Relaxed structures from a DFT study of Ni at the (11-22)[1-100] symmetric tilt grain boundary in hcp Ru

They can include metastable forms and reference structures, such as a clean host or a free molecule. Learned potentials proposed many of the starting structures, and made any amorphous part.

A periodic cell (NiRu175), relaxed in r2SCAN with the first 24 atoms held:
176
Lattice="9.3673 5.0477 0 0 10.0955 0 0 0 25.3809" pbc="T T T"
Ru 0.763 2.331 0
Ru 1.579 4.855 0
Ru 6.263 4.855 0
Ru 0.763 7.378 0
Ru 5.446 7.378 0
Ru 1.579 9.902 0
Ru 6.263 9.902 0
Ru 5.446 12.426 0
Ru 3.11 3.063 1.249
Ru 3.916 5.587 1.249
Ru 8.599 5.587 1.249
Ru 3.11 8.111 1.249
Ru 7.793 8.111 1.249
Ru 3.916 10.635 1.249
Ru 8.599 10.635 1.249
Ru 7.793 13.159 1.249
Ru 3.11 3.063 24.132
Ru 3.916 5.587 24.132
Ru 8.599 5.587 24.132
Ru 3.11 8.111 24.132
Ru 7.793 8.111 24.132
Ru 3.916 10.635 24.132
Ru 8.599 10.635 24.132
Ru 7.793 13.159 24.132
Ru 1.579 1.249 2.323
Ru 0.763 3.773 2.326
Ru 5.447 3.772 2.327
Ru 1.581 6.297 2.325
Ru 6.264 6.297 2.325
Ru 0.763 8.82 2.326
Ru 5.446 8.819 2.326
Ru 6.263 11.344 2.323
Ru 3.12 4.497 3.508
Ru 7.804 4.496 3.507
Ru 3.907 7.02 3.508
Ru 8.592 7.019 3.505
Ru 3.119 9.543 3.508
Ru 7.803 9.544 3.508
Ru 3.907 12.067 3.506
Ru 8.591 12.067 3.508
Ru 1.563 2.69 4.628
Ru 0.784 5.218 4.628
Ru 5.466 5.218 4.628
Ru 1.562 7.741 4.624
Ru 6.245 7.739 4.626
Ru 0.786 10.266 4.63
Ru 5.467 10.265 4.627
Ru 6.248 12.788 4.627
Ru 3.908 3.429 5.788
Ru 3.124 5.951 5.79
Ru 7.807 5.954 5.786
Ru 3.906 8.479 5.784
Ru 8.591 8.477 5.787
Ru 3.125 11.006 5.785
Ru 7.808 11.002 5.788
Ru 8.592 13.527 5.785
Ru 0.779 1.619 6.908
Ru 1.562 4.139 6.912
Ru 6.25 4.14 6.91
Ru 0.783 6.668 6.914
Ru 5.468 6.665 6.915
Ru 1.566 9.193 6.924
Ru 6.251 9.188 6.911
Ru 5.466 11.715 6.911
Ru 3.127 2.352 8.07
Ru 3.904 4.877 8.071
Ru 8.59 4.877 8.069
Ru 3.128 7.405 8.07
Ru 7.812 7.402 8.066
Ru 3.907 9.927 8.066
Ru 8.592 9.923 8.066
Ru 7.808 12.444 8.073
Ru 0.795 3.078 9.207
Ru 5.47 3.08 9.193
Ru 1.57 5.601 9.191
Ru 6.271 5.601 9.197
Ru 0.781 8.129 9.195
Ru 5.465 8.125 9.191
Ru 6.242 10.648 9.197
Ru 1.573 10.652 9.184
Ru 3.097 3.812 10.37
Ru 3.922 6.318 10.363
Ru 8.607 6.316 10.361
Ru 3.109 8.842 10.373
Ru 7.794 8.84 10.37
Ru 3.915 11.379 10.36
Ru 8.614 11.36 10.377
Ru 7.797 13.887 10.369
Ni 1.583 1.966 11.404
Ru 0.785 4.49 11.43
Ru 5.457 4.51 11.444
Ru 1.568 7.034 11.443
Ru 6.261 7.037 11.445
Ru 5.452 9.556 11.441
Ru 6.261 12.079 11.444
Ru 0.791 9.582 11.461
Ru 3.908 2.709 12.689
Ru 3.108 5.242 12.683
Ru 7.787 5.237 12.689
Ru 8.632 7.747 12.691
Ru 3.917 7.767 12.692
Ru 3.094 10.304 12.677
Ru 7.789 10.284 12.698
Ru 8.607 12.812 12.686
Ru 1.563 1.98 13.906
Ru 0.768 4.508 13.936
Ru 5.451 4.503 13.935
Ru 1.576 7.032 13.94
Ru 6.262 7.036 13.934
Ru 0.762 9.55 13.942
Ru 5.446 9.556 13.935
Ru 6.25 12.081 13.938
Ru 3.097 3.791 15.005
Ru 3.922 6.316 15.012
Ru 8.601 6.322 15.012
Ru 3.104 8.84 15.013
Ru 7.785 8.847 15.009
Ru 3.922 11.37 15.012
Ru 8.602 11.368 15.013
Ru 7.785 13.889 15.014
Ru 0.78 3.074 16.179
Ru 5.456 3.074 16.194
Ru 1.565 5.598 16.193
Ru 6.248 5.598 16.192
Ru 0.776 8.123 16.195
Ru 5.457 8.123 16.192
Ru 6.247 10.647 16.192
Ru 1.565 10.654 16.176
Ru 3.12 2.356 17.308
Ru 3.901 4.879 17.309
Ru 8.585 4.879 17.311
Ru 3.12 7.405 17.308
Ru 7.805 7.401 17.311
Ru 3.9 9.928 17.311
Ru 8.587 9.92 17.306
Ru 7.805 12.451 17.312
Ru 0.779 1.616 18.467
Ru 1.56 4.14 18.47
Ru 6.246 4.142 18.473
Ru 0.778 6.665 18.472
Ru 5.462 6.665 18.47
Ru 1.562 9.191 18.473
Ru 6.245 9.188 18.472
Ru 5.462 11.713 18.472
Ru 3.904 3.429 19.594
Ru 3.121 5.952 19.594
Ru 7.805 5.953 19.594
Ru 3.905 8.476 19.593
Ru 8.589 8.476 19.594
Ru 3.121 11.001 19.594
Ru 7.805 11 19.593
Ru 8.588 13.524 19.594
Ru 1.561 2.691 20.756
Ru 0.78 5.215 20.754
Ru 5.464 5.215 20.755
Ru 1.561 7.739 20.756
Ru 6.245 7.739 20.756
Ru 0.78 10.263 20.755
Ru 5.464 10.263 20.756
Ru 6.245 12.786 20.757
Ru 3.119 4.497 21.873
Ru 7.803 4.497 21.873
Ru 3.907 7.019 21.874
Ru 8.591 7.02 21.874
Ru 3.119 9.545 21.874
Ru 7.802 9.545 21.873
Ru 3.907 12.068 21.874
Ru 8.591 12.067 21.874
Ru 1.58 1.25 23.056
Ru 0.762 3.772 23.055
Ru 5.446 3.773 23.055
Ru 1.58 6.298 23.055
Ru 6.263 6.298 23.056
Ru 0.762 8.82 23.055
Ru 5.445 8.82 23.055
Ru 6.263 11.346 23.056

A periodic cell (NiRu175), relaxed in r2SCAN with the first 24 atoms held:
176
Lattice="9.3673 5.0477 0 0 10.0955 0 0 0 25.3809" pbc="T T T"
Ru 0.763 2.331 0
Ru 1.579 4.855 0
Ru 6.263 4.855 0
Ru 0.763 7.378 0
Ru 5.446 7.378 0
Ru 1.579 9.902 0
Ru 6.263 9.902 0
Ru 5.446 12.426 0
Ru 3.11 3.063 1.249
Ru 3.916 5.587 1.249
Ru 8.599 5.587 1.249
Ru 3.11 8.111 1.249
Ru 7.793 8.111 1.249
Ru 3.916 10.635 1.249
Ru 8.599 10.635 1.249
Ru 7.793 13.159 1.249
Ru 3.11 3.063 24.132
Ru 3.916 5.587 24.132
Ru 8.599 5.587 24.132
Ru 3.11 8.111 24.132
Ru 7.793 8.111 24.132
Ru 3.916 10.635 24.132
Ru 8.599 10.635 24.132
Ru 7.793 13.159 24.132
Ru 1.578 1.251 2.326
Ru 0.762 3.768 2.328
Ru 5.448 3.772 2.326
Ru 1.579 6.297 2.323
Ru 6.262 6.297 2.324
Ru 0.763 8.822 2.323
Ru 5.444 8.819 2.327
Ru 6.264 11.345 2.324
Ru 3.12 4.494 3.508
Ru 7.805 4.497 3.506
Ru 3.906 7.017 3.506
Ru 8.59 7.02 3.504
Ru 3.118 9.545 3.506
Ru 7.802 9.543 3.509
Ru 3.908 12.065 3.504
Ru 8.59 12.061 3.509
Ru 1.564 2.693 4.625
Ru 0.785 5.216 4.629
Ru 5.465 5.217 4.628
Ru 1.56 7.742 4.626
Ru 6.247 7.739 4.624
Ru 0.781 10.268 4.642
Ru 5.465 10.263 4.627
Ru 6.244 12.787 4.628
Ru 3.905 3.427 5.782
Ru 3.119 5.95 5.782
Ru 7.808 5.954 5.783
Ru 3.91 8.468 5.786
Ru 8.59 8.475 5.786
Ru 3.122 11.002 5.783
Ru 7.805 10.999 5.789
Ru 8.588 13.522 5.784
Ru 0.782 1.622 6.917
Ru 1.556 4.15 6.917
Ru 6.249 4.139 6.907
Ru 0.781 6.663 6.91
Ru 5.481 6.666 6.916
Ru 1.566 9.188 6.907
Ru 6.245 9.19 6.911
Ru 5.449 11.714 6.917
Ru 3.119 2.353 8.069
Ru 3.908 4.874 8.064
Ru 8.589 4.873 8.069
Ru 3.123 7.402 8.069
Ru 7.818 7.404 8.069
Ru 3.9 9.921 8.064
Ru 8.606 9.925 8.063
Ru 7.809 12.446 8.065
Ni 0.778 3.07 9.169
Ru 5.469 3.074 9.185
Ru 1.56 5.59 9.169
Ru 6.251 5.597 9.183
Ru 0.785 8.12 9.186
Ru 5.46 8.12 9.185
Ru 1.557 10.649 9.2
Ru 6.25 10.641 9.183
Ru 3.099 3.794 10.353
Ru 3.919 6.323 10.363
Ru 8.622 6.316 10.366
Ru 3.104 8.842 10.367
Ru 7.793 8.842 10.361
Ru 3.93 11.367 10.365
Ru 8.61 11.371 10.361
Ru 7.79 13.893 10.37
Ru 1.569 1.994 11.412
Ru 0.771 4.471 11.417
Ru 5.431 4.503 11.429
Ru 1.573 7.017 11.44
Ru 6.255 7.024 11.434
Ru 5.474 9.548 11.433
Ru 0.772 9.553 11.442
Ru 6.262 12.075 11.439
Ru 3.925 2.715 12.696
Ru 3.11 5.238 12.692
Ru 7.79 5.241 12.685
Ru 3.926 7.767 12.685
Ru 8.606 7.759 12.688
Ru 3.101 10.296 12.685
Ru 7.792 10.285 12.691
Ru 8.608 12.809 12.691
Ru 1.577 1.987 13.921
Ru 0.768 4.512 13.916
Ru 5.457 4.508 13.931
Ru 1.578 7.035 13.934
Ru 6.26 7.033 13.934
Ru 0.77 9.557 13.937
Ru 5.453 9.558 13.932
Ru 6.263 12.081 13.936
Ru 3.106 3.798 15.011
Ru 3.924 6.321 15.011
Ru 8.605 6.324 15.013
Ru 3.107 8.845 15.009
Ru 7.791 8.845 15.011
Ru 3.924 11.37 15.009
Ru 8.608 11.369 15.011
Ru 7.791 13.893 15.01
Ru 0.779 3.076 16.184
Ru 5.461 3.077 16.19
Ru 1.566 5.599 16.189
Ru 6.251 5.599 16.192
Ru 0.779 8.124 16.19
Ru 5.462 8.124 16.191
Ru 1.567 10.649 16.192
Ru 6.25 10.647 16.193
Ru 3.124 2.356 17.308
Ru 3.904 4.88 17.309
Ru 8.588 4.88 17.31
Ru 3.124 7.405 17.309
Ru 7.808 7.404 17.309
Ru 3.905 9.928 17.31
Ru 8.589 9.928 17.31
Ru 7.808 12.452 17.31
Ru 0.78 1.619 18.47
Ru 1.563 4.142 18.47
Ru 6.247 4.142 18.472
Ru 0.781 6.666 18.471
Ru 5.464 6.667 18.471
Ru 1.563 9.19 18.471
Ru 6.247 9.19 18.472
Ru 5.464 11.714 18.471
Ru 3.906 3.43 19.594
Ru 3.123 5.954 19.593
Ru 7.807 5.954 19.594
Ru 3.906 8.477 19.594
Ru 8.59 8.478 19.594
Ru 3.123 11.002 19.593
Ru 7.806 11.002 19.593
Ru 8.59 13.525 19.594
Ru 1.563 2.692 20.756
Ru 0.782 5.216 20.755
Ru 5.465 5.216 20.755
Ru 1.562 7.74 20.756
Ru 6.246 7.74 20.756
Ru 0.782 10.264 20.754
Ru 5.465 10.264 20.755
Ru 6.246 12.788 20.756
Ru 3.12 4.497 21.873
Ru 7.803 4.497 21.873
Ru 3.908 7.02 21.874
Ru 8.592 7.02 21.875
Ru 3.12 9.545 21.873
Ru 7.803 9.545 21.873
Ru 3.908 12.068 21.874
Ru 8.592 12.068 21.874
Ru 1.58 1.251 23.055
Ru 0.763 3.773 23.055
Ru 5.446 3.773 23.055
Ru 1.58 6.298 23.056
Ru 6.264 6.299 23.056
Ru 0.762 8.821 23.054
Ru 5.446 8.821 23.054
Ru 6.264 11.346 23.056

A periodic cell (NiRu175), relaxed in r2SCAN with the first 24 atoms held:
176
Lattice="9.3673 5.0477 0 0 10.0955 0 0 0 25.3809" pbc="T T T"
Ru 0.763 2.331 0
Ru 1.579 4.855 0
Ru 6.263 4.855 0
Ru 0.763 7.378 0
Ru 5.446 7.378 0
Ru 1.579 9.902 0
Ru 6.263 9.902 0
Ru 5.446 12.426 0
Ru 3.11 3.063 1.249
Ru 3.916 5.587 1.249
Ru 8.599 5.587 1.249
Ru 3.11 8.111 1.249
Ru 7.793 8.111 1.249
Ru 3.916 10.635 1.249
Ru 8.599 10.635 1.249
Ru 7.793 13.159 1.249
Ru 3.11 3.063 24.132
Ru 3.916 5.587 24.132
Ru 8.599 5.587 24.132
Ru 3.11 8.111 24.132
Ru 7.793 8.111 24.132
Ru 3.916 10.635 24.132
Ru 8.599 10.635 24.132
Ru 7.793 13.159 24.132
Ru 1.579 1.25 2.323
Ru 0.763 3.772 2.327
Ru 5.447 3.774 2.327
Ru 1.579 6.298 2.324
Ru 6.262 6.298 2.326
Ru 0.763 8.82 2.326
Ru 5.446 8.819 2.326
Ru 6.263 11.345 2.322
Ru 3.118 4.498 3.507
Ru 7.801 4.498 3.508
Ru 3.907 7.021 3.504
Ru 8.589 7.02 3.506
Ru 3.12 9.547 3.509
Ru 7.803 9.545 3.508
Ru 3.907 12.065 3.508
Ru 8.592 12.068 3.506
Ru 1.56 2.692 4.625
Ru 0.783 5.218 4.626
Ru 5.466 5.214 4.629
Ru 1.562 7.743 4.625
Ru 6.243 7.742 4.623
Ru 0.781 10.265 4.624
Ru 5.466 10.27 4.624
Ru 6.246 12.788 4.627
Ru 3.903 3.432 5.786
Ru 3.124 5.961 5.79
Ru 7.807 5.956 5.789
Ru 3.907 8.485 5.8
Ru 8.591 8.48 5.787
Ru 3.12 11.006 5.785
Ru 7.805 11.005 5.786
Ru 8.59 13.526 5.786
Ru 0.782 1.618 6.908
Ru 1.567 4.138 6.907
Ru 6.247 4.14 6.911
Ru 0.776 6.659 6.912
Ru 5.465 6.666 6.909
Ru 1.563 9.191 6.905
Ru 6.248 9.19 6.904
Ru 5.463 11.712 6.908
Ru 3.132 2.369 8.08
Ru 3.905 4.88 8.07
Ru 8.601 4.882 8.074
Ru 3.124 7.406 8.069
Ru 7.808 7.404 8.069
Ru 3.903 9.935 8.07
Ru 8.572 9.93 8.074
Ru 7.81 12.456 8.072
Ru 0.777 3.076 9.185
Ru 5.446 3.082 9.186
Ru 1.569 5.601 9.189
Ru 6.253 5.597 9.185
Ru 0.782 8.125 9.186
Ru 5.463 8.122 9.186
Ru 1.581 10.649 9.187
Ru 6.239 10.654 9.188
Ru 3.118 3.789 10.351
Ru 3.918 6.324 10.366
Ru 8.604 6.326 10.365
Ru 7.79 8.85 10.367
Ru 3.117 8.857 10.389
Ni 3.92 11.377 10.357
Ru 8.608 11.372 10.366
Ru 7.79 13.892 10.369
Ru 1.595 1.98 11.434
Ru 0.775 4.51 11.443
Ru 5.452 4.513 11.438
Ru 1.578 7.038 11.44
Ru 6.264 7.042 11.445
Ru 0.767 9.558 11.437
Ru 5.433 9.553 11.42
Ru 6.25 12.076 11.441
Ru 3.918 2.698 12.675
Ru 3.108 5.236 12.686
Ru 7.79 5.24 12.689
Ru 3.924 7.765 12.69
Ru 8.626 7.755 12.676
Ru 3.112 10.28 12.69
Ru 7.789 10.28 12.687
Ru 8.592 12.804 12.678
Ru 1.579 1.978 13.935
Ru 0.771 4.507 13.939
Ru 5.454 4.504 13.937
Ru 1.574 7.028 13.935
Ru 6.26 7.032 13.938
Ru 0.766 9.55 13.935
Ru 5.454 9.553 13.928
Ru 6.261 12.075 13.938
Ru 3.114 3.787 14.998
Ru 3.924 6.321 15.012
Ru 8.608 6.32 15.013
Ru 3.104 8.848 15.004
Ru 7.792 8.842 15.008
Ru 3.928 11.365 15.013
Ru 8.608 11.368 15.014
Ru 7.79 13.892 15.009
Ru 0.779 3.072 16.191
Ru 5.462 3.072 16.193
Ru 1.569 5.594 16.193
Ru 6.251 5.595 16.193
Ru 0.779 8.121 16.192
Ru 5.461 8.12 16.192
Ru 1.566 10.644 16.191
Ru 6.25 10.642 16.193
Ru 3.124 2.353 17.308
Ru 3.905 4.878 17.31
Ru 8.589 4.876 17.31
Ru 3.124 7.4 17.31
Ru 7.808 7.402 17.309
Ru 3.904 9.925 17.31
Ru 8.59 9.925 17.311
Ru 7.807 12.447 17.309
Ru 0.781 1.616 18.471
Ru 1.564 4.139 18.471
Ru 6.248 4.14 18.473
Ru 0.78 6.664 18.471
Ru 5.464 6.664 18.471
Ru 1.564 9.186 18.471
Ru 6.247 9.187 18.471
Ru 5.464 11.712 18.473
Ru 3.906 3.428 19.594
Ru 3.123 5.952 19.594
Ru 7.807 5.952 19.594
Ru 3.906 8.476 19.594
Ru 8.59 8.475 19.595
Ru 3.123 11 19.593
Ru 7.807 11 19.594
Ru 8.59 13.524 19.595
Ru 1.563 2.69 20.756
Ru 0.782 5.214 20.755
Ru 5.465 5.214 20.756
Ru 1.563 7.738 20.757
Ru 6.247 7.738 20.756
Ru 0.781 10.263 20.756
Ru 5.465 10.262 20.755
Ru 6.247 12.786 20.757
Ru 3.12 4.496 21.873
Ru 7.803 4.496 21.873
Ru 3.908 7.019 21.875
Ru 8.592 7.02 21.875
Ru 3.12 9.544 21.873
Ru 7.803 9.544 21.873
Ru 3.908 12.067 21.875
Ru 8.592 12.067 21.874
Ru 1.58 1.25 23.056
Ru 0.762 3.772 23.055
Ru 5.447 3.772 23.055
Ru 1.58 6.297 23.056
Ru 6.263 6.298 23.056
Ru 0.762 8.82 23.055
Ru 5.446 8.82 23.054
Ru 6.264 11.345 23.056

A periodic cell (NiRu175), relaxed in r2SCAN with the first 24 atoms held:
176
Lattice="9.3673 5.0477 0 0 10.0955 0 0 0 25.3809" pbc="T T T"
Ru 0.763 2.331 0
Ru 1.579 4.855 0
Ru 6.263 4.855 0
Ru 0.763 7.378 0
Ru 5.446 7.378 0
Ru 1.579 9.902 0
Ru 6.263 9.902 0
Ru 5.446 12.426 0
Ru 3.11 3.063 1.249
Ru 3.916 5.587 1.249
Ru 8.599 5.587 1.249
Ru 3.11 8.111 1.249
Ru 7.793 8.111 1.249
Ru 3.916 10.635 1.249
Ru 8.599 10.635 1.249
Ru 7.793 13.159 1.249
Ru 3.11 3.063 24.132
Ru 3.916 5.587 24.132
Ru 8.599 5.587 24.132
Ru 3.11 8.111 24.132
Ru 7.793 8.111 24.132
Ru 3.916 10.635 24.132
Ru 8.599 10.635 24.132
Ru 7.793 13.159 24.132
Ru 1.579 1.249 2.324
Ru 0.763 3.772 2.326
Ru 5.446 3.772 2.327
Ru 1.579 6.297 2.323
Ru 6.263 6.296 2.323
Ru 0.763 8.819 2.327
Ru 5.446 8.82 2.327
Ru 6.263 11.345 2.324
Ru 3.119 4.496 3.508
Ru 7.803 4.496 3.508
Ru 3.907 7.019 3.507
Ru 8.591 7.019 3.506
Ru 3.118 9.544 3.508
Ru 7.802 9.543 3.508
Ru 3.907 12.066 3.506
Ru 8.59 12.067 3.506
Ru 1.562 2.691 4.625
Ru 0.782 5.217 4.626
Ru 5.466 5.218 4.627
Ru 1.562 7.739 4.626
Ru 6.245 7.74 4.627
Ru 0.783 10.264 4.627
Ru 5.466 10.263 4.628
Ru 6.245 12.786 4.625
Ru 3.906 3.428 5.788
Ru 3.122 5.954 5.787
Ru 7.806 5.954 5.788
Ru 3.905 8.477 5.783
Ru 8.588 8.477 5.786
Ru 3.125 11.003 5.789
Ru 7.807 11.002 5.787
Ru 8.591 13.525 5.787
Ru 0.78 1.616 6.91
Ru 1.563 4.139 6.908
Ru 6.247 4.139 6.911
Ru 0.781 6.664 6.911
Ru 5.464 6.66 6.912
Ru 1.565 9.189 6.911
Ru 6.246 9.188 6.91
Ru 5.465 11.714 6.91
Ru 3.123 2.356 8.071
Ru 3.903 4.876 8.072
Ru 8.588 4.876 8.072
Ru 3.127 7.404 8.073
Ru 7.81 7.402 8.075
Ru 3.905 9.933 8.082
Ru 8.59 9.924 8.071
Ru 7.807 12.451 8.07
Ru 0.781 3.076 9.187
Ru 5.464 3.074 9.192
Ru 1.57 5.594 9.185
Ru 6.251 5.593 9.192
Ru 0.777 8.115 9.191
Ru 5.463 8.118 9.189
Ru 1.569 10.647 9.186
Ru 6.251 10.645 9.186
Ru 3.112 3.806 10.382
Ru 3.923 6.317 10.373
Ru 8.621 6.326 10.374
Ru 3.108 8.844 10.367
Ru 7.791 8.844 10.373
Ru 3.924 11.373 10.371
Ru 8.593 11.374 10.377
Ru 7.794 13.897 10.377
Ru 0.769 4.509 11.441
Ru 5.439 4.501 11.448
Ru 1.578 7.029 11.441
Ru 6.26 7.021 11.44
Ru 5.455 9.55 11.442
Ru 0.781 9.555 11.444
Ru 6.258 12.076 11.447
Ru 1.58 1.984 11.455
Ni 3.919 2.686 12.692
Ru 3.114 5.226 12.692
Ru 7.799 5.239 12.691
Ru 3.916 7.76 12.692
Ru 8.605 7.765 12.692
Ru 3.132 10.304 12.691
Ru 7.792 10.286 12.692
Ru 8.62 12.813 12.692
Ru 1.583 1.986 13.927
Ru 0.769 4.509 13.941
Ru 5.44 4.501 13.933
Ru 1.581 7.032 13.94
Ru 6.262 7.023 13.942
Ru 5.455 9.55 13.939
Ru 0.781 9.555 13.937
Ru 6.26 12.078 13.935
Ru 3.112 3.807 15.003
Ru 3.924 6.317 15.008
Ru 8.622 6.326 15.008
Ru 3.108 8.843 15.016
Ru 7.791 8.843 15.011
Ru 3.924 11.372 15.011
Ru 8.594 11.373 15.004
Ru 7.794 13.896 15.007
Ru 0.78 3.075 16.196
Ru 5.463 3.074 16.19
Ru 1.569 5.594 16.197
Ru 6.251 5.593 16.19
Ru 0.776 8.115 16.192
Ru 5.462 8.118 16.193
Ru 1.569 10.647 16.196
Ru 6.251 10.645 16.197
Ru 3.123 2.357 17.309
Ru 3.905 4.878 17.31
Ru 8.589 4.878 17.309
Ru 3.127 7.404 17.308
Ru 7.81 7.403 17.306
Ru 3.906 9.934 17.299
Ru 8.591 9.926 17.311
Ru 7.807 12.452 17.311
Ru 0.779 1.617 18.473
Ru 1.563 4.141 18.474
Ru 6.247 4.141 18.471
Ru 0.782 6.666 18.472
Ru 5.464 6.661 18.47
Ru 1.565 9.191 18.471
Ru 6.246 9.189 18.471
Ru 5.465 11.715 18.473
Ru 3.906 3.428 19.592
Ru 3.123 5.953 19.594
Ru 7.806 5.953 19.594
Ru 3.906 8.478 19.597
Ru 8.589 8.477 19.594
Ru 3.125 11.003 19.592
Ru 7.807 11.001 19.594
Ru 8.591 13.525 19.594
Ru 1.563 2.691 20.758
Ru 0.781 5.216 20.757
Ru 5.466 5.216 20.755
Ru 1.563 7.739 20.756
Ru 6.247 7.74 20.756
Ru 0.782 10.263 20.756
Ru 5.466 10.262 20.754
Ru 6.246 12.786 20.757
Ru 3.12 4.497 21.874
Ru 7.804 4.497 21.873
Ru 3.908 7.021 21.874
Ru 8.592 7.02 21.874
Ru 3.12 9.544 21.873
Ru 7.803 9.544 21.873
Ru 3.909 12.067 21.874
Ru 8.592 12.068 21.875
Ru 1.58 1.25 23.056
Ru 0.763 3.773 23.055
Ru 5.446 3.772 23.055
Ru 1.58 6.298 23.057
Ru 6.264 6.298 23.057
Ru 0.763 8.82 23.055
Ru 5.447 8.821 23.055
Ru 6.264 11.347 23.055

A slab (NiRu175, net moment 0.5 μB), relaxed in r2SCAN with the first 24 atoms held:
176
Lattice="9.3673 5.0477 0 0 10.0955 0 0 0 36.82" pbc="T T F"
Ru 3.11 3.058 16.586
Ru 3.917 5.582 16.586
Ru 8.601 5.582 16.586
Ru 3.11 8.106 16.586
Ru 7.793 8.106 16.586
Ru 3.917 10.629 16.586
Ru 8.601 10.63 16.586
Ru 7.793 13.153 16.586
Ru 0.765 2.327 17.836
Ru 1.579 4.851 17.836
Ru 6.262 4.851 17.836
Ru 0.765 7.375 17.836
Ru 5.448 7.375 17.836
Ru 1.579 9.899 17.836
Ru 6.262 9.899 17.836
Ru 5.448 12.423 17.836
Ru 3.112 3.066 19.086
Ru 3.915 5.59 19.086
Ru 8.599 5.59 19.086
Ru 3.112 8.114 19.086
Ru 7.795 8.114 19.086
Ru 3.915 10.637 19.086
Ru 8.599 10.637 19.086
Ru 7.795 13.161 19.086
Ru 1.534 2.008 6.52
Ru 5.485 4.514 6.499
Ru 1.542 7.014 6.516
Ru 6.225 7.038 6.495
Ru 0.795 9.55 6.507
Ru 5.484 9.564 6.498
Ru 6.228 12.086 6.495
Ni 0.786 4.5 6.601
Ru 3.146 3.809 7.46
Ru 3.889 6.339 7.481
Ru 8.566 6.335 7.471
Ru 3.139 8.847 7.465
Ru 7.815 8.854 7.492
Ru 3.876 11.379 7.464
Ru 8.587 11.368 7.462
Ru 7.828 13.903 7.471
Ru 5.438 3.06 8.64
Ru 6.265 5.582 8.645
Ru 0.766 8.105 8.647
Ru 5.458 8.112 8.64
Ru 1.576 10.63 8.64
Ru 6.259 10.642 8.644
Ru 0.76 3.054 8.662
Ru 1.58 5.603 8.66
Ru 3.13 2.363 9.756
Ru 3.896 4.882 9.759
Ru 8.577 4.88 9.762
Ru 3.133 7.405 9.768
Ru 7.814 7.41 9.763
Ru 3.896 9.925 9.759
Ru 8.584 9.93 9.764
Ru 7.811 12.453 9.759
Ru 0.781 1.614 10.923
Ru 1.566 4.134 10.934
Ru 6.248 4.13 10.929
Ru 0.78 6.654 10.933
Ru 5.462 6.654 10.931
Ru 1.563 9.182 10.932
Ru 6.248 9.179 10.932
Ru 5.463 11.702 10.931
Ru 7.806 10.999 12.05
Ru 8.589 13.518 12.048
Ru 3.905 3.426 12.052
Ru 3.124 5.951 12.052
Ru 7.806 5.951 12.055
Ru 3.906 8.476 12.051
Ru 8.588 8.476 12.054
Ru 3.12 11 12.051
Ru 1.561 2.685 13.211
Ru 0.783 5.205 13.21
Ru 5.467 5.208 13.209
Ru 1.561 7.731 13.211
Ru 6.244 7.732 13.211
Ru 0.781 10.256 13.212
Ru 5.465 10.256 13.21
Ru 6.245 12.78 13.211
Ru 3.119 4.49 14.332
Ru 7.804 4.491 14.33
Ru 3.91 7.013 14.333
Ru 8.593 7.011 14.332
Ru 3.12 9.539 14.331
Ru 7.802 9.538 14.332
Ru 3.91 12.061 14.332
Ru 8.594 12.061 14.333
Ru 1.58 1.245 15.513
Ru 0.765 3.768 15.511
Ru 5.448 3.767 15.511
Ru 1.58 6.294 15.514
Ru 6.263 6.292 15.513
Ru 0.765 8.816 15.511
Ru 5.449 8.816 15.512
Ru 6.263 11.341 15.513
Ru 1.581 1.254 20.162
Ru 0.763 3.777 20.164
Ru 5.446 3.777 20.164
Ru 1.581 6.301 20.163
Ru 6.264 6.301 20.162
Ru 0.763 8.825 20.164
Ru 5.446 8.825 20.164
Ru 6.264 11.349 20.163
Ru 3.121 4.498 21.344
Ru 7.805 4.498 21.344
Ru 3.908 7.021 21.343
Ru 8.592 7.021 21.343
Ru 3.121 9.545 21.344
Ru 7.805 9.545 21.344
Ru 3.908 12.069 21.343
Ru 8.592 12.068 21.343
Ru 1.563 2.693 22.461
Ru 0.782 5.217 22.462
Ru 5.466 5.217 22.462
Ru 1.563 7.741 22.461
Ru 6.247 7.74 22.461
Ru 0.782 10.265 22.462
Ru 5.466 10.265 22.462
Ru 6.247 12.788 22.461
Ru 3.906 3.427 23.619
Ru 3.122 5.951 23.62
Ru 7.806 5.951 23.62
Ru 3.906 8.475 23.619
Ru 8.59 8.475 23.619
Ru 3.122 10.999 23.62
Ru 7.806 10.999 23.62
Ru 8.59 13.523 23.619
Ru 0.784 1.631 24.755
Ru 1.56 4.155 24.753
Ru 6.243 4.155 24.753
Ru 0.784 6.679 24.755
Ru 5.467 6.679 24.754
Ru 1.56 9.202 24.753
Ru 6.243 9.202 24.753
Ru 5.467 11.727 24.755
Ru 3.12 2.345 25.89
Ru 3.908 4.868 25.89
Ru 8.592 4.868 25.89
Ru 3.12 7.392 25.89
Ru 7.804 7.393 25.89
Ru 3.908 9.916 25.89
Ru 8.592 9.916 25.89
Ru 7.804 12.44 25.89
Ru 0.791 3.091 27.051
Ru 5.474 3.091 27.051
Ru 1.554 5.615 27.052
Ru 6.238 5.615 27.052
Ru 0.791 8.139 27.051
Ru 5.474 8.139 27.051
Ru 1.554 10.663 27.052
Ru 6.238 10.663 27.052
Ru 3.105 3.794 28.172
Ru 3.923 6.319 28.172
Ru 8.606 6.319 28.172
Ru 3.105 8.842 28.172
Ru 7.789 8.842 28.172
Ru 3.923 11.366 28.172
Ru 8.606 11.366 28.172
Ru 7.789 13.889 28.172
Ru 1.545 2.014 29.343
Ru 0.8 4.538 29.342
Ru 5.484 4.538 29.342
Ru 1.545 7.061 29.343
Ru 6.229 7.061 29.343
Ru 0.8 9.586 29.342
Ru 5.484 9.586 29.342
Ru 6.229 12.109 29.343
Ru 3.881 2.729 30.32
Ru 3.147 5.249 30.32
Ru 7.831 5.249 30.32
Ru 3.881 7.777 30.32
Ru 8.565 7.777 30.32
Ru 3.147 10.296 30.32
Ru 7.831 10.296 30.32
Ru 8.565 12.825 30.32
